Relaxed surfaces of NaNi4H7 (I4/mmm)

Miller indices refer to the conventional cell with roughly a = 3.6 Å, c = 13.8 Å. A slab's termination, or an adsorbate's site, needn't be the most stable one. Unless it was free, the lattice is the bulk crystal's, which may come from another functional.

A (110) slab with C added as an adsorbate (1 C, 21 H, 3 Na and 12 Ni atoms), relaxed in RPBE with the first 21 atoms held:
37
Lattice="5.1332 0 0 -2.5666 6.979 0 0 0 22.5198" pbc="T T F"
H -1.396 5.528 6.356
H 1.397 5.528 6.356
Na -0.001 0.873 6.686
H 2.567 0.189 7.037
Ni 0 5.51 7.345
Ni 2.567 5.176 7.383
H 0 3.81 7.527
H 2.566 3.264 7.56
Ni 2.566 1.573 7.823
H -1.355 5.301 8.559
H 1.356 5.3 8.559
H 1.188 1.762 8.75
H 3.944 1.761 8.749
Ni -1.236 3.496 8.655
Ni 1.237 3.496 8.655
H 0 3.359 9.937
H 0 0 10.01
Na 2.567 0 10.01
Ni 0 1.637 9.995
Ni 2.567 5.342 10.025
H 2.567 3.62 10.083
H 3.986 1.838 11.194
H -1.322 5.218 11.24
H 1.357 5.164 11.206
Ni -1.288 3.544 11.366
Ni 1.229 3.475 11.428
H 1.032 1.772 11.452
H 2.535 3.265 12.308
Ni 0.08 5.609 12.305
H -0.044 3.874 12.55
H -1.124 6.677 12.477
Ni -0.455 1.458 12.763
Ni 2.203 1.09 12.886
C 1.08 6.958 12.938
H 3.367 1.97 13.685
Na 2.681 5.133 13.7
H 0.851 1.4 13.807

A (110) slab with C added as an adsorbate (1 C, 21 H, 3 Na and 12 Ni atoms), relaxed in RPBE with the first 21 atoms held:
37
Lattice="5.1332 0 0 -2.5666 6.979 0 0 0 22.5198" pbc="T T F"
H -1.396 5.528 6.356
H 1.397 5.528 6.356
Na -0.001 0.873 6.686
H 2.567 0.189 7.037
Ni 0 5.51 7.345
Ni 2.567 5.176 7.383
H 0 3.81 7.527
H 2.566 3.264 7.56
Ni 2.566 1.573 7.823
H -1.355 5.301 8.559
H 1.356 5.3 8.559
H 1.188 1.762 8.75
H 3.944 1.761 8.749
Ni -1.236 3.496 8.655
Ni 1.237 3.496 8.655
H 0 3.359 9.937
H 0 0 10.01
Na 2.567 0 10.01
Ni 0 1.637 9.995
Ni 2.567 5.342 10.025
H 2.567 3.62 10.083
H -1.346 5.206 11.282
H 1.361 5.183 11.276
H 1.076 1.759 11.371
H 4.06 1.777 11.36
Ni 1.316 3.503 11.361
Ni 3.828 3.515 11.357
H 2.733 0.055 12.157
Ni 0.01 5.366 12.378
H 2.57 3.362 12.451
H -0.001 3.693 12.546
Ni -0.002 1.856 12.665
Ni 2.558 1.68 13.169
C 0 6.863 13.343
Na 2.586 6.014 13.732
H 1.061 1.77 13.86
H 4.057 1.769 13.857

A (110) slab with C added as an adsorbate (1 C, 21 H, 3 Na and 12 Ni atoms), relaxed in RPBE with the first 21 atoms held:
37
Lattice="5.1332 0 0 -2.5666 6.979 0 0 0 22.5198" pbc="T T F"
H -1.396 5.528 6.356
H 1.397 5.528 6.356
Na -0.001 0.873 6.686
H 2.567 0.189 7.037
Ni 0 5.51 7.345
Ni 2.567 5.176 7.383
H 0 3.81 7.527
H 2.566 3.264 7.56
Ni 2.566 1.573 7.823
H -1.355 5.301 8.559
H 1.356 5.3 8.559
H 1.188 1.762 8.75
H 3.944 1.761 8.749
Ni -1.236 3.496 8.655
Ni 1.237 3.496 8.655
H 0 3.359 9.937
H 0 0 10.01
Na 2.567 0 10.01
Ni 0 1.637 9.995
Ni 2.567 5.342 10.025
H 2.567 3.62 10.083
H -1.403 5.256 11.26
H 1.403 5.254 11.26
H 1.224 1.668 11.424
H 3.904 1.667 11.425
Ni 1.315 3.514 11.444
Ni 3.815 3.514 11.444
Ni -0.001 5.489 12.218
H 2.566 3.121 12.505
Ni 2.564 1.416 12.638
Ni -0.002 1.791 12.659
C -0.002 3.732 12.815
H -0.007 6.809 13.089
Na 2.564 6.04 13.355
H 1.197 1.399 13.662
H 3.933 1.395 13.661
H -0.004 3.743 13.925

A (110) slab with O added as an adsorbate (21 H, 3 Na, 12 Ni and 1 O atoms), relaxed in RPBE with the first 21 atoms held:
37
Lattice="5.1332 0 0 -2.5666 6.979 0 0 0 22.5198" pbc="T T F"
H -1.396 5.528 6.356
H 1.397 5.528 6.356
Na -0.001 0.873 6.686
H 2.567 0.189 7.037
Ni 0 5.51 7.345
Ni 2.567 5.176 7.383
H 0 3.81 7.527
H 2.566 3.264 7.56
Ni 2.566 1.573 7.823
H -1.355 5.301 8.559
H 1.356 5.3 8.559
H 1.188 1.762 8.75
H 3.944 1.761 8.749
Ni -1.236 3.496 8.655
Ni 1.237 3.496 8.655
H 0 3.359 9.937
H 0 0 10.01
Na 2.567 0 10.01
Ni 0 1.637 9.995
Ni 2.567 5.342 10.025
H 2.567 3.62 10.083
H 3.993 1.885 11.182
Ni 3.815 3.562 11.325
H 1.345 5.15 11.332
H -1.325 5.247 11.282
H 1.067 1.692 11.383
Ni 1.306 3.446 11.413
H 3.885 0.559 12.424
H 2.568 3.009 12.399
Ni 0.022 5.425 12.419
H -0.022 3.71 12.469
Ni -0.183 1.727 12.567
Ni 2.471 1.227 13.029
H 0.928 1.482 13.689
H 3.868 1.85 13.74
O -0.185 6.477 13.841
Na 2.55 6.18 14.006

A (110) slab with O added as an adsorbate (21 H, 3 Na, 12 Ni and 1 O atoms), relaxed in RPBE with the first 21 atoms held:
37
Lattice="5.1332 0 0 -2.5666 6.979 0 0 0 22.5198" pbc="T T F"
H -1.396 5.528 6.356
H 1.397 5.528 6.356
Na -0.001 0.873 6.686
H 2.567 0.189 7.037
Ni 0 5.51 7.345
Ni 2.567 5.176 7.383
H 0 3.81 7.527
H 2.566 3.264 7.56
Ni 2.566 1.573 7.823
H -1.355 5.301 8.559
H 1.356 5.3 8.559
H 1.188 1.762 8.75
H 3.944 1.761 8.749
Ni -1.236 3.496 8.655
Ni 1.237 3.496 8.655
H 0 3.359 9.937
H 0 0 10.01
Na 2.567 0 10.01
Ni 0 1.637 9.995
Ni 2.567 5.342 10.025
H 2.567 3.62 10.083
Ni -1.299 3.543 11.341
Ni 1.298 3.545 11.345
H -1.292 5.221 11.296
H 1.289 5.222 11.302
H 1.234 1.743 11.419
H 3.903 1.748 11.416
H 0.008 6.97 12.35
H 2.568 3.358 12.407
H 0 3.523 12.451
Ni -0.006 5.395 12.537
Ni 2.569 1.604 12.6
Ni 0.002 1.751 12.587
H 1.198 1.405 13.592
H 3.94 1.406 13.593
O -0.039 5.67 14.234
Na 2.557 6.047 14.28

A (110) slab with O added as an adsorbate (21 H, 3 Na, 12 Ni and 1 O atoms), relaxed in RPBE with the first 21 atoms held:
37
Lattice="5.1332 0 0 -2.5666 6.979 0 0 0 22.5198" pbc="T T F"
H -1.396 5.528 6.356
H 1.397 5.528 6.356
Na -0.001 0.873 6.686
H 2.567 0.189 7.037
Ni 0 5.51 7.345
Ni 2.567 5.176 7.383
H 0 3.81 7.527
H 2.566 3.264 7.56
Ni 2.566 1.573 7.823
H -1.355 5.301 8.559
H 1.356 5.3 8.559
H 1.188 1.762 8.75
H 3.944 1.761 8.749
Ni -1.236 3.496 8.655
Ni 1.237 3.496 8.655
H 0 3.359 9.937
H 0 0 10.01
Na 2.567 0 10.01
Ni 0 1.637 9.995
Ni 2.567 5.342 10.025
H 2.567 3.62 10.083
Ni 3.835 3.459 11.328
H -1.381 5.215 11.25
H 1.409 5.226 11.287
H 3.996 1.698 11.447
Ni 1.356 3.472 11.362
H 1.307 1.706 11.56
Ni -0.005 5.369 12.148
H 2.634 3.221 12.476
H 0.008 3.693 12.459
Ni 2.606 1.525 12.678
Ni 0.087 1.864 12.731
H -0.186 6.824 12.718
Na 2.551 6.111 13.361
H 1.346 1.687 13.683
O 4.045 1.126 14.123
H 4.075 1.761 14.855

A (110) slab (21 H, 3 Na and 12 Ni atoms), relaxed in RPBE with the first 21 atoms held:
36
Lattice="5.1332 0 0 -2.5666 6.979 0 0 0 22.5198" pbc="T T F"
H -1.396 5.528 6.356
H 1.397 5.528 6.356
Na -0.001 0.873 6.686
H 2.567 0.189 7.037
Ni 0 5.51 7.345
Ni 2.567 5.176 7.383
H 0 3.81 7.527
H 2.566 3.264 7.56
Ni 2.566 1.573 7.823
H -1.355 5.301 8.559
H 1.356 5.3 8.559
H 1.188 1.762 8.75
H 3.944 1.761 8.749
Ni -1.236 3.496 8.655
Ni 1.237 3.496 8.655
H 0 3.359 9.937
H 0 0 10.01
Na 2.567 0 10.01
Ni 0 1.637 9.995
Ni 2.567 5.342 10.025
H 2.567 3.62 10.083
H -1.383 5.214 11.274
H 1.381 5.226 11.278
Ni 1.334 3.483 11.361
Ni 3.808 3.478 11.358
H 1.222 1.692 11.468
H 3.932 1.678 11.468
Ni -0.002 5.407 12.188
H 2.574 3.168 12.491
H 0.002 3.714 12.457
Ni 0.011 1.817 12.649
Ni 2.577 1.468 12.671
H 0.034 6.79 12.975
Na 2.559 6.121 13.333
H 1.183 1.436 13.664
H 3.972 1.448 13.667

A (110) slab (28 H, 4 Na and 16 Ni atoms), relaxed in RPBE:
48
Lattice="5.1332 0 0 -2.5666 6.979 0 0 0 25.0863" pbc="T T F"
H -1.404 5.575 7.608
H 1.402 5.574 7.608
Na 0 0.903 7.912
H 2.566 0.208 8.255
Ni 2.566 5.195 8.629
Ni -0.001 5.547 8.592
H 2.566 3.244 8.792
H -0.001 3.843 8.764
Ni 2.566 1.55 9.106
H -1.366 5.324 9.821
H 1.365 5.323 9.82
Ni -1.247 3.512 9.89
Ni 1.245 3.512 9.889
H 1.186 1.77 10.002
H 3.945 1.769 10.002
Ni -0.001 1.66 11.243
H -0.001 3.381 11.221
H 2.567 3.64 11.283
Ni 2.566 5.341 11.273
Na -0.001 6.889 11.334
H 0 0.015 11.379
Ni 1.286 3.489 12.543
Ni 3.847 3.49 12.544
H -1.316 5.184 12.527
H 1.314 5.184 12.528
H 1.316 1.795 12.559
H 3.819 1.795 12.559
H 0 6.964 13.707
Na 0.001 0.09 13.752
Ni 2.567 1.638 13.813
H 2.567 3.339 13.803
Ni 0.001 5.319 13.843
H 0.001 3.598 13.865
H -1.186 5.209 15.085
H 1.188 5.21 15.084
Ni -1.245 3.467 15.197
Ni 1.247 3.467 15.196
H 1.366 1.655 15.266
H 3.768 1.656 15.266
Ni 2.567 5.429 15.981
H 0.001 3.136 16.322
H 2.568 3.735 16.294
Ni 0.001 1.432 16.494
Ni 2.567 1.784 16.457
H 2.567 6.771 16.831
Na 0 6.076 17.174
H 1.404 1.404 17.478
H 3.731 1.405 17.478

A (110) slab with H added as an adsorbate (57 H, 8 Na and 32 Ni atoms), relaxed in RPBE with the first 54 atoms held:
97
Lattice="2.5666 6.979 0 -10.2663 0 0 0 0 25.0863" pbc="T T F"
H -6.537 5.575 6.358
H -3.731 5.574 6.358
H -1.404 5.575 6.358
H 1.402 5.574 6.358
Na -5.134 0.903 6.662
Na 0 0.903 6.662
H -7.7 0.208 7.005
H -2.567 0.208 7.005
Ni -5.134 5.547 7.342
Ni -0.001 5.547 7.342
Ni -7.7 5.195 7.379
Ni -2.567 5.195 7.379
H -7.701 3.244 7.542
H -2.568 3.244 7.542
H -5.134 3.843 7.514
H -0.001 3.843 7.514
Ni -7.701 1.55 7.856
Ni -2.567 1.55 7.856
Ni -6.38 3.512 8.64
Ni -3.888 3.512 8.639
Ni -1.247 3.512 8.64
Ni 1.245 3.512 8.639
H -6.5 5.324 8.571
H -3.768 5.323 8.57
H -1.366 5.324 8.571
H 1.365 5.323 8.57
H -9.08 1.77 8.752
H -6.321 1.769 8.752
H -3.947 1.77 8.752
H -1.188 1.769 8.752
Ni -5.134 1.66 9.993
Ni -0.001 1.66 9.993
H -5.134 3.381 9.971
H -0.001 3.381 9.971
H -7.7 3.64 10.033
H -2.567 3.64 10.033
Ni -7.7 5.341 10.023
Ni -2.567 5.341 10.023
H -5.133 0.015 10.129
H 0 0.015 10.129
Na -5.134 6.889 10.084
Na -0.001 6.889 10.084
H -8.951 1.795 11.309
H -6.448 1.795 11.309
H -3.818 1.795 11.309
H -1.314 1.795 11.309
Ni -8.98 3.489 11.293
Ni -6.419 3.49 11.294
Ni -3.847 3.489 11.293
Ni -1.286 3.49 11.294
H -6.449 5.184 11.277
H -3.819 5.184 11.278
H -1.316 5.184 11.277
H 1.314 5.184 11.278
Na -5.134 0.08 12.498
Ni -7.71 1.625 12.544
H -7.7 3.324 12.544
H -5.162 6.952 12.475
H 0.012 6.972 12.464
Na 0 0.028 12.579
Ni -2.565 1.644 12.564
H -2.572 3.345 12.55
H -5.128 3.588 12.611
H -0.008 3.607 12.6
Ni -5.152 5.306 12.612
Ni 0.016 5.329 12.593
H -1.205 5.239 13.825
H 1.277 5.204 13.824
Ni -6.38 3.435 13.928
Ni -1.262 3.512 13.938
Ni 1.257 3.482 13.919
H -6.341 5.145 13.854
H -3.962 5.213 13.856
H -6.507 1.641 13.991
H -8.943 1.693 13.994
H -3.756 1.662 14.011
H -1.361 1.71 14.007
Ni -3.887 3.476 13.953
Ni -2.578 5.46 14.751
H -0.003 3.254 15.038
H -2.574 3.763 15.047
Ni -7.686 5.312 14.973
H -5.13 3.103 15.062
H -7.701 3.597 15.076
Ni -5.13 1.409 15.242
Ni -0.021 1.536 15.201
Ni -7.715 1.742 15.17
Ni -2.568 1.793 15.206
H 2.437 6.861 15.26
H -2.546 6.771 15.644
Na 0.043 6.063 16.006
Na -5.147 6.034 16.08
H -8.894 1.364 16.18
H -6.554 1.367 16.193
H -3.727 1.397 16.221
H -1.386 1.437 16.221
H -7.269 5.334 16.427

A (110) slab with H added as an adsorbate (57 H, 8 Na and 32 Ni atoms), relaxed in RPBE with the first 54 atoms held:
97
Lattice="2.5666 6.979 0 -10.2663 0 0 0 0 25.0863" pbc="T T F"
H -6.537 5.575 6.358
H -3.731 5.574 6.358
H -1.404 5.575 6.358
H 1.402 5.574 6.358
Na -5.134 0.903 6.662
Na 0 0.903 6.662
H -7.7 0.208 7.005
H -2.567 0.208 7.005
Ni -5.134 5.547 7.342
Ni -0.001 5.547 7.342
Ni -7.7 5.195 7.379
Ni -2.567 5.195 7.379
H -7.701 3.244 7.542
H -2.568 3.244 7.542
H -5.134 3.843 7.514
H -0.001 3.843 7.514
Ni -7.701 1.55 7.856
Ni -2.567 1.55 7.856
Ni -6.38 3.512 8.64
Ni -3.888 3.512 8.639
Ni -1.247 3.512 8.64
Ni 1.245 3.512 8.639
H -6.5 5.324 8.571
H -3.768 5.323 8.57
H -1.366 5.324 8.571
H 1.365 5.323 8.57
H -9.08 1.77 8.752
H -6.321 1.769 8.752
H -3.947 1.77 8.752
H -1.188 1.769 8.752
Ni -5.134 1.66 9.993
Ni -0.001 1.66 9.993
H -5.134 3.381 9.971
H -0.001 3.381 9.971
H -7.7 3.64 10.033
H -2.567 3.64 10.033
Ni -7.7 5.341 10.023
Ni -2.567 5.341 10.023
H -5.133 0.015 10.129
H 0 0.015 10.129
Na -5.134 6.889 10.084
Na -0.001 6.889 10.084
H -8.951 1.795 11.309
H -6.448 1.795 11.309
H -3.818 1.795 11.309
H -1.314 1.795 11.309
Ni -8.98 3.489 11.293
Ni -6.419 3.49 11.294
Ni -3.847 3.489 11.293
Ni -1.286 3.49 11.294
H -6.449 5.184 11.277
H -3.819 5.184 11.278
H -1.316 5.184 11.277
H 1.314 5.184 11.278
Na 0.028 0.095 12.439
Na -5.134 0.093 12.508
H -2.582 3.341 12.536
H -5.118 6.965 12.465
H -0.004 6.963 12.46
Ni -7.692 1.642 12.585
Ni -2.579 1.645 12.556
H -7.697 3.33 12.555
H -5.146 3.611 12.629
H 0.02 3.588 12.624
Ni -5.125 5.32 12.59
Ni 0 5.309 12.592
H -6.335 5.227 13.83
H -3.928 5.203 13.821
H -1.468 1.727 13.898
Ni -1.219 3.426 13.945
H -1.142 5.19 13.852
H 1.155 5.153 13.863
H -8.821 1.643 14.013
H -6.49 1.696 14.043
H -3.776 1.664 14.034
Ni -6.401 3.542 13.993
Ni -3.894 3.458 13.951
Ni 1.277 3.477 13.975
H 1.8 6.955 14.561
Ni -2.534 5.396 14.704
Ni -7.744 5.574 14.769
H 0.012 2.984 15.021
H -2.547 3.711 15.046
H -5.132 3.152 15.087
H -7.698 3.817 15.087
Ni -5.118 1.444 15.243
Ni -7.672 1.803 15.24
Ni -2.548 1.777 15.223
Ni 0.053 1.214 15.294
H -2.557 6.763 15.518
H -7.234 6.628 15.837
Na -5.027 6.032 15.916
Na -0.069 6.048 16.027
H -6.506 1.403 16.247
H -3.716 1.388 16.233
H -1.383 1.385 16.244
H -8.826 1.454 16.284

A (110) slab with H added as an adsorbate (57 H, 8 Na and 32 Ni atoms), relaxed in RPBE with the first 54 atoms held:
97
Lattice="2.5666 6.979 0 -10.2663 0 0 0 0 25.0863" pbc="T T F"
H -6.537 5.575 6.358
H -3.731 5.574 6.358
H -1.404 5.575 6.358
H 1.402 5.574 6.358
Na -5.134 0.903 6.662
Na 0 0.903 6.662
H -7.7 0.208 7.005
H -2.567 0.208 7.005
Ni -5.134 5.547 7.342
Ni -0.001 5.547 7.342
Ni -7.7 5.195 7.379
Ni -2.567 5.195 7.379
H -7.701 3.244 7.542
H -2.568 3.244 7.542
H -5.134 3.843 7.514
H -0.001 3.843 7.514
Ni -7.701 1.55 7.856
Ni -2.567 1.55 7.856
Ni -6.38 3.512 8.64
Ni -3.888 3.512 8.639
Ni -1.247 3.512 8.64
Ni 1.245 3.512 8.639
H -6.5 5.324 8.571
H -3.768 5.323 8.57
H -1.366 5.324 8.571
H 1.365 5.323 8.57
H -9.08 1.77 8.752
H -6.321 1.769 8.752
H -3.947 1.77 8.752
H -1.188 1.769 8.752
Ni -5.134 1.66 9.993
Ni -0.001 1.66 9.993
H -5.134 3.381 9.971
H -0.001 3.381 9.971
H -7.7 3.64 10.033
H -2.567 3.64 10.033
Ni -7.7 5.341 10.023
Ni -2.567 5.341 10.023
H -5.133 0.015 10.129
H 0 0.015 10.129
Na -5.134 6.889 10.084
Na -0.001 6.889 10.084
H -8.951 1.795 11.309
H -6.448 1.795 11.309
H -3.818 1.795 11.309
H -1.314 1.795 11.309
Ni -8.98 3.489 11.293
Ni -6.419 3.49 11.294
Ni -3.847 3.489 11.293
Ni -1.286 3.49 11.294
H -6.449 5.184 11.277
H -3.819 5.184 11.278
H -1.316 5.184 11.277
H 1.314 5.184 11.278
H 0.006 6.969 12.441
Na -5.139 0.097 12.491
Na 0.008 0.086 12.479
Ni -2.565 1.638 12.55
H -2.563 3.345 12.545
H -5.135 6.967 12.493
Ni -7.703 1.64 12.633
H -7.703 3.331 12.577
H -5.148 3.606 12.622
H 0.022 3.61 12.615
Ni -5.137 5.321 12.582
Ni 0.014 5.328 12.582
H -6.353 5.216 13.804
H -3.915 5.219 13.791
H -1.175 5.221 13.81
H 1.208 5.216 13.826
H -1.395 1.67 13.945
Ni -3.878 3.485 13.927
Ni -1.248 3.485 13.92
H -3.749 1.674 13.974
Ni -6.394 3.487 13.962
Ni 1.263 3.493 13.967
H -8.874 1.69 14.123
H -6.546 1.696 14.111
Ni -2.545 5.449 14.714
Ni -7.696 5.499 14.75
H -0.027 3.144 15.037
H -5.108 3.161 15.047
H -2.559 3.76 15.025
Ni -0.039 1.447 15.126
H -7.711 3.825 15.087
Ni -5.101 1.46 15.2
Ni -2.566 1.794 15.187
Ni -7.664 1.914 15.458
H -7.448 6.843 15.577
H -2.63 6.8 15.552
Na -5.082 6.053 15.75
Na -0.013 6.093 15.903
H -3.717 1.407 16.212
H -1.381 1.376 16.172
H -6.343 1.542 16.27
H -8.91 1.715 16.467
H -8.116 1.74 16.945

A (110) slab with S added as an adsorbate (56 H, 8 Na, 32 Ni and 1 S atoms), relaxed in RPBE with the first 54 atoms held:
97
Lattice="2.5666 6.979 0 -10.2663 0 0 0 0 25.0863" pbc="T T F"
H -6.537 5.575 6.358
H -3.731 5.574 6.358
H -1.404 5.575 6.358
H 1.402 5.574 6.358
Na -5.134 0.903 6.662
Na 0 0.903 6.662
H -7.7 0.208 7.005
H -2.567 0.208 7.005
Ni -5.134 5.547 7.342
Ni -0.001 5.547 7.342
Ni -7.7 5.195 7.379
Ni -2.567 5.195 7.379
H -7.701 3.244 7.542
H -2.568 3.244 7.542
H -5.134 3.843 7.514
H -0.001 3.843 7.514
Ni -7.701 1.55 7.856
Ni -2.567 1.55 7.856
Ni -6.38 3.512 8.64
Ni -3.888 3.512 8.639
Ni -1.247 3.512 8.64
Ni 1.245 3.512 8.639
H -6.5 5.324 8.571
H -3.768 5.323 8.57
H -1.366 5.324 8.571
H 1.365 5.323 8.57
H -9.08 1.77 8.752
H -6.321 1.769 8.752
H -3.947 1.77 8.752
H -1.188 1.769 8.752
Ni -5.134 1.66 9.993
Ni -0.001 1.66 9.993
H -5.134 3.381 9.971
H -0.001 3.381 9.971
H -7.7 3.64 10.033
H -2.567 3.64 10.033
Ni -7.7 5.341 10.023
Ni -2.567 5.341 10.023
H -5.133 0.015 10.129
H 0 0.015 10.129
Na -5.134 6.889 10.084
Na -0.001 6.889 10.084
H -8.951 1.795 11.309
H -6.448 1.795 11.309
H -3.818 1.795 11.309
H -1.314 1.795 11.309
Ni -8.98 3.489 11.293
Ni -6.419 3.49 11.294
Ni -3.847 3.489 11.293
Ni -1.286 3.49 11.294
H -6.449 5.184 11.277
H -3.819 5.184 11.278
H -1.316 5.184 11.277
H 1.314 5.184 11.278
Na -5.126 0.071 12.462
Na 0.008 0.078 12.461
Ni -2.579 1.639 12.539
H -2.529 3.323 12.539
H -5.096 6.952 12.487
H -0.051 6.973 12.463
Ni -7.712 1.637 12.565
H -7.708 3.332 12.554
H -5.164 3.624 12.613
H -0.019 3.6 12.599
Ni -5.089 5.296 12.647
Ni -0.026 5.319 12.578
H -3.711 1.689 13.759
H -1.222 5.156 13.771
H -8.898 1.675 13.944
Ni 1.212 3.474 13.893
H -6.333 5.214 13.85
H 1.096 5.192 13.852
H -1.412 1.638 13.963
H -6.563 1.773 14.022
Ni -6.393 3.49 13.963
Ni -1.329 3.467 13.972
H -3.816 5.155 13.96
Ni -3.824 3.448 14.286
Ni -7.768 5.491 14.694
H -3.356 6.944 14.668
Ni -2.448 5.662 14.906
H -0.054 3.043 14.987
H -7.768 3.813 15.032
Ni -2.648 1.225 15.087
H -5.245 3.211 15.116
H -2.432 4.026 15.148
Ni -0.037 1.364 15.188
Ni -5.332 1.351 15.254
Ni -7.811 1.866 15.254
H -3.433 2.541 15.569
H -7.543 6.758 15.615
Na -5.209 6.037 15.931
H -1.389 1.208 16.091
H -8.975 1.487 16.258
H -6.705 1.45 16.293
Na 0.231 4.768 16.409
S -1.414 6.965 16.38

A (110) slab with S added as an adsorbate (56 H, 8 Na, 32 Ni and 1 S atoms), relaxed in RPBE with the first 54 atoms held:
97
Lattice="2.5666 6.979 0 -10.2663 0 0 0 0 25.0863" pbc="T T F"
H -6.537 5.575 6.358
H -3.731 5.574 6.358
H -1.404 5.575 6.358
H 1.402 5.574 6.358
Na -5.134 0.903 6.662
Na 0 0.903 6.662
H -7.7 0.208 7.005
H -2.567 0.208 7.005
Ni -5.134 5.547 7.342
Ni -0.001 5.547 7.342
Ni -7.7 5.195 7.379
Ni -2.567 5.195 7.379
H -7.701 3.244 7.542
H -2.568 3.244 7.542
H -5.134 3.843 7.514
H -0.001 3.843 7.514
Ni -7.701 1.55 7.856
Ni -2.567 1.55 7.856
Ni -6.38 3.512 8.64
Ni -3.888 3.512 8.639
Ni -1.247 3.512 8.64
Ni 1.245 3.512 8.639
H -6.5 5.324 8.571
H -3.768 5.323 8.57
H -1.366 5.324 8.571
H 1.365 5.323 8.57
H -9.08 1.77 8.752
H -6.321 1.769 8.752
H -3.947 1.77 8.752
H -1.188 1.769 8.752
Ni -5.134 1.66 9.993
Ni -0.001 1.66 9.993
H -5.134 3.381 9.971
H -0.001 3.381 9.971
H -7.7 3.64 10.033
H -2.567 3.64 10.033
Ni -7.7 5.341 10.023
Ni -2.567 5.341 10.023
H -5.133 0.015 10.129
H 0 0.015 10.129
Na -5.134 6.889 10.084
Na -0.001 6.889 10.084
H -8.951 1.795 11.309
H -6.448 1.795 11.309
H -3.818 1.795 11.309
H -1.314 1.795 11.309
Ni -8.98 3.489 11.293
Ni -6.419 3.49 11.294
Ni -3.847 3.489 11.293
Ni -1.286 3.49 11.294
H -6.449 5.184 11.277
H -3.819 5.184 11.278
H -1.316 5.184 11.277
H 1.314 5.184 11.278
Na -5.13 0.066 12.488
Na 0.004 0.071 12.517
Ni -7.686 1.637 12.541
H -7.693 3.337 12.541
H -2.578 3.342 12.544
H -5.146 6.966 12.467
H 0.017 6.952 12.488
Ni -2.583 1.639 12.555
H -5.14 3.611 12.615
H 0.006 3.581 12.637
Ni -5.15 5.322 12.601
Ni 0.016 5.298 12.629
H -8.764 1.704 13.882
H -1.514 1.702 13.902
Ni -6.398 3.509 13.946
Ni -3.9 3.483 13.936
H 1.251 5.144 13.879
H -6.421 5.186 13.852
H -3.975 5.214 13.858
H -1.117 5.173 13.914
H -6.452 1.679 13.971
H -3.806 1.658 13.977
Ni -1.232 3.421 13.974
Ni 1.263 3.44 13.961
Ni -2.55 5.425 14.707
H 2.439 6.967 14.698
H 0.008 3 15.047
H -2.572 3.742 15.039
Ni -7.731 5.433 15.008
Ni -7.66 1.736 15.145
H -5.138 3.131 15.056
H -7.7 3.566 15.061
Ni -5.135 1.416 15.217
Ni -2.614 1.766 15.171
H -2.546 6.757 15.576
Ni -0.022 1.281 15.673
H -6.525 1.371 16.195
H -3.755 1.409 16.211
Na -5.018 5.999 16.192
Na -0.132 6.04 16.241
H -8.711 1.383 16.252
H -1.572 1.453 16.296
S -7.698 6.359 16.943

A (110) slab with S added as an adsorbate (56 H, 8 Na, 32 Ni and 1 S atoms), relaxed in RPBE with the first 54 atoms held:
97
Lattice="2.5666 6.979 0 -10.2663 0 0 0 0 25.0863" pbc="T T F"
H -6.537 5.575 6.358
H -3.731 5.574 6.358
H -1.404 5.575 6.358
H 1.402 5.574 6.358
Na -5.134 0.903 6.662
Na 0 0.903 6.662
H -7.7 0.208 7.005
H -2.567 0.208 7.005
Ni -5.134 5.547 7.342
Ni -0.001 5.547 7.342
Ni -7.7 5.195 7.379
Ni -2.567 5.195 7.379
H -7.701 3.244 7.542
H -2.568 3.244 7.542
H -5.134 3.843 7.514
H -0.001 3.843 7.514
Ni -7.701 1.55 7.856
Ni -2.567 1.55 7.856
Ni -6.38 3.512 8.64
Ni -3.888 3.512 8.639
Ni -1.247 3.512 8.64
Ni 1.245 3.512 8.639
H -6.5 5.324 8.571
H -3.768 5.323 8.57
H -1.366 5.324 8.571
H 1.365 5.323 8.57
H -9.08 1.77 8.752
H -6.321 1.769 8.752
H -3.947 1.77 8.752
H -1.188 1.769 8.752
Ni -5.134 1.66 9.993
Ni -0.001 1.66 9.993
H -5.134 3.381 9.971
H -0.001 3.381 9.971
H -7.7 3.64 10.033
H -2.567 3.64 10.033
Ni -7.7 5.341 10.023
Ni -2.567 5.341 10.023
H -5.133 0.015 10.129
H 0 0.015 10.129
Na -5.134 6.889 10.084
Na -0.001 6.889 10.084
H -8.951 1.795 11.309
H -6.448 1.795 11.309
H -3.818 1.795 11.309
H -1.314 1.795 11.309
Ni -8.98 3.489 11.293
Ni -6.419 3.49 11.294
Ni -3.847 3.489 11.293
Ni -1.286 3.49 11.294
H -6.449 5.184 11.277
H -3.819 5.184 11.278
H -1.316 5.184 11.277
H 1.314 5.184 11.278
Na -5.15 0.082 12.438
Na 0.002 0.029 12.46
Ni -2.561 1.64 12.519
H -2.542 3.318 12.547
H -5.089 6.956 12.517
H 0.01 6.969 12.452
Ni -7.69 1.648 12.563
H -7.707 3.338 12.551
H -5.187 3.626 12.619
H -0.02 3.599 12.619
Ni -5.083 5.285 12.64
Ni -0.02 5.312 12.586
H -3.731 1.582 13.737
H -1.201 5.145 13.799
H 1.146 5.147 13.804
H -1.484 1.706 13.915
H -6.54 1.808 13.939
H -3.91 5.066 13.946
H -6.471 5.222 13.897
H -8.884 1.726 13.965
Ni -1.338 3.449 13.968
Ni 1.227 3.482 13.962
Ni -6.443 3.574 13.977
Ni -3.836 3.384 14.328
H -6.975 6.875 14.695
Ni -2.497 5.641 14.765
Ni -2.735 0.912 14.931
Ni -7.887 5.607 14.914
H -3.456 6.896 14.93
H -0.065 3.035 14.974
H -5.268 3.133 15.11
H -7.762 3.809 15.08
Ni -5.231 1.318 15.174
Ni 0.092 1.315 15.165
Ni -7.689 1.809 15.229
H -2.446 4.008 15.167
H -1.537 6.932 15.361
H -3.683 2.108 15.598
Na -5.205 5.885 15.999
H -8.825 1.424 16.245
H -6.53 1.507 16.267
S 1.322 6.977 16.333
Na -0.214 4.724 16.432
